Relaxed point defects in CuLi7Ga8S16 (P-4)

Each is one defect in a periodic cell, named by the atoms that it adds and removes. Nearby atoms may have rearranged, and its site needn't be the most stable one. Unless it was free, the lattice is the bulk crystal's, which may come from another functional.

Ga in place of one S atom (Cu2Ga17Li14S31, charge -2, atomic moments summing to 0.5 μB), relaxed in r2SCAN+rVV10:
64
Lattice="-7.7697 -7.7697 0 7.7697 -7.7697 0 0 -7.7697 10.3175" pbc="T T T"
Ga 0.048 -11.634 0.039
Li 3.842 -11.611 0.024
Ga 3.779 -7.677 0.158
S -5.854 -7.813 1.242
S -2.017 -7.717 1.21
Ga 1.665 -7.659 1.212
S 5.91 -7.681 1.232
S -1.862 -11.736 1.288
S 1.861 -11.65 1.348
S -1.85 -3.987 1.275
S 1.877 -3.781 1.268
Ga -5.85 -9.678 2.548
Li 5.805 -9.689 2.532
Ga -1.885 -13.633 2.557
Li 1.929 -13.62 2.605
Li -1.869 -9.711 2.574
Ga 1.911 -9.574 2.56
Ga -1.918 -5.874 2.552
Li 1.901 -5.637 2.711
S -3.789 -13.533 3.849
S -3.95 -9.777 3.82
S 0.065 -17.422 3.862
S -0.054 -13.677 3.927
S 3.976 -13.601 3.855
S 3.849 -9.879 3.873
S -0.117 -5.912 3.937
S 0.018 -9.763 4.011
Ga -3.856 -11.652 5.139
Ga 3.951 -11.704 5.149
Li 3.874 -7.839 5.074
Ga 0.005 -15.563 5.185
Li -7.755 -11.649 5.167
Li -3.877 -7.811 5.177
Ga -0.022 -7.85 5.155
Li 0.007 -11.718 5.265
S -1.889 -15.647 6.435
S 2.065 -11.762 6.433
S -5.741 -11.7 6.446
S 1.884 -7.694 6.424
S 1.879 -15.501 6.47
S -2.024 -11.611 6.472
S 5.819 -11.62 6.47
S -1.873 -7.866 6.468
Ga -5.832 -13.596 7.72
Li -2.004 -13.642 7.701
Li 5.875 -13.631 7.721
Li 1.964 -9.727 7.692
Ga -1.919 -17.516 7.753
Li 1.991 -17.466 7.845
Ga 2.01 -13.608 7.761
Ga -1.948 -9.728 7.778
S 3.903 -13.612 8.944
S 0.024 -13.478 8.907
S 0.084 -21.31 9.036
S -3.817 -17.406 9.023
S -3.973 -13.648 9.028
S -0.027 -9.718 9.04
S -0.083 -17.462 9.087
S 4.019 -17.387 9.072
Cu -0.196 -15.393 10.171
Cu -7.751 -15.507 10.275
Ga -3.936 -15.528 10.316
Ga 0.009 -11.652 10.282
Li 3.899 -11.673 10.285

Ga in place of one Li atom (Cu2Ga17Li13S32, charge +2), loosely relaxed in r2SCAN+rVV10:
64
Lattice="-7.7697 -7.7697 0 7.7697 -7.7697 0 0 -7.7697 10.3175" pbc="T T T"
Cu 0.016 -15.511 0.002
Cu -0.015 -7.795 0.004
Li -3.865 -3.9 0.014
Li 3.857 -3.862 0.008
Ga -0.001 -3.883 0.067
S 1.946 -7.869 1.242
S -5.807 -7.836 1.247
S -1.962 -7.711 1.248
S 5.825 -7.678 1.242
S -1.869 -11.692 1.252
S 1.864 -11.624 1.257
S -1.876 -3.956 1.333
S 1.874 -3.824 1.332
Ga -1.975 -13.556 2.493
Li 1.968 -13.615 2.533
Ga 1.974 -9.76 2.497
Li -1.981 -9.705 2.53
Ga -5.839 -9.692 2.568
Li 5.831 -9.683 2.567
Ga -1.929 -5.857 2.571
Li 1.93 -5.865 2.567
S -3.789 -13.545 3.843
S 3.788 -9.765 3.847
S 0.062 -17.346 3.869
S -0.062 -13.57 3.898
S 3.945 -13.547 3.857
S -3.947 -9.764 3.859
S 0.056 -9.735 3.894
S -0.062 -5.959 3.875
Ga -3.909 -11.66 5.084
Ga 3.911 -11.652 5.082
Li 3.88 -7.768 5.149
Li -0.003 -3.881 5.141
Ga -0.001 -15.551 5.229
Li 3.883 -15.539 5.16
Ga 0.001 -11.652 5.166
Ga 0.001 -7.756 5.232
S -1.89 -15.588 6.446
S -5.71 -11.734 6.449
S 1.925 -11.732 6.43
S -1.92 -11.582 6.429
S 1.883 -15.458 6.455
S 5.712 -11.581 6.451
S -1.883 -7.856 6.455
S 1.889 -7.727 6.453
Ga -1.942 -17.466 7.745
Li 1.963 -17.486 7.74
Ga -5.819 -13.617 7.748
Li 5.805 -13.6 7.742
Ga 1.875 -13.669 7.826
Li -1.946 -13.639 7.784
Li 1.943 -9.681 7.784
Ga -1.875 -9.644 7.825
S 0.062 -21.347 9.025
S -0.057 -17.497 9.029
S -3.811 -17.412 9.024
S 3.988 -17.431 9.034
S -3.952 -13.66 9.032
S 3.782 -13.647 9.035
S 0.027 -13.57 9.108
S -0.028 -9.734 9.108
Ga -0.001 -19.424 10.263
Ga -3.884 -15.539 10.309
Ga 3.884 -15.54 10.31

Ga in place of one Cu atom (CuGa17Li14S32, charge +2), loosely relaxed in r2SCAN+rVV10:
64
Lattice="-7.7697 -7.7697 0 7.7697 -7.7697 0 0 -7.7697 10.3175" pbc="T T T"
Ga 0 -15.54 0.007
Li 3.881 -11.654 0.004
Cu 0.001 -7.77 0.011
Ga -0.005 -11.601 0.068
Ga 0.007 -3.94 0.068
S -5.826 -7.842 1.247
S 1.975 -7.847 1.244
S -1.971 -7.704 1.246
S 5.827 -7.706 1.245
S -1.893 -11.741 1.285
S 1.88 -11.594 1.29
S -1.881 -3.959 1.286
S 1.894 -3.808 1.286
Li 1.957 -13.569 2.599
Ga -1.89 -13.55 2.637
Ga -5.874 -9.768 2.635
Li 5.808 -9.756 2.595
Li -1.96 -9.707 2.558
Ga 1.93 -9.711 2.58
Ga -1.925 -5.838 2.58
Li 1.955 -5.844 2.556
S 0.049 -9.642 3.844
S -0.046 -5.893 3.847
S 0.031 -17.409 3.876
S -0.029 -13.672 3.884
S -3.792 -13.542 3.859
S 3.968 -13.532 3.858
S -3.976 -9.769 3.864
S 3.806 -9.777 3.859
Li 0.013 -11.637 5.147
Ga 0.003 -7.768 5.119
Li -0.017 -3.897 5.149
Ga 0.001 -15.543 5.191
Li 3.867 -15.523 5.159
Ga -3.884 -11.657 5.157
Ga 3.885 -11.655 5.158
Li 3.897 -7.784 5.158
S -5.77 -11.751 6.449
S -1.868 -7.803 6.426
S 1.869 -7.745 6.432
S -1.874 -15.592 6.463
S 1.874 -15.495 6.465
S 2.006 -11.74 6.453
S -1.997 -11.567 6.452
S 5.764 -11.578 6.456
Ga -1.93 -17.47 7.733
Li 1.925 -17.502 7.747
Ga -5.773 -13.651 7.676
Li -1.929 -13.588 7.75
Ga 1.935 -13.616 7.734
Li 5.787 -13.587 7.709
Ga -1.996 -9.665 7.673
Li 1.981 -9.734 7.711
S -3.813 -17.419 9.021
S 3.963 -17.433 9.019
S 3.817 -13.659 9.024
S -3.962 -13.648 9.026
S 0.07 -21.379 9.063
S -0.07 -17.516 9.071
S 0.073 -13.561 9.069
S -0.071 -9.701 9.064
Ga -3.821 -15.536 10.244
Ga 3.824 -15.547 10.24
Li 3.883 -11.653 10.3
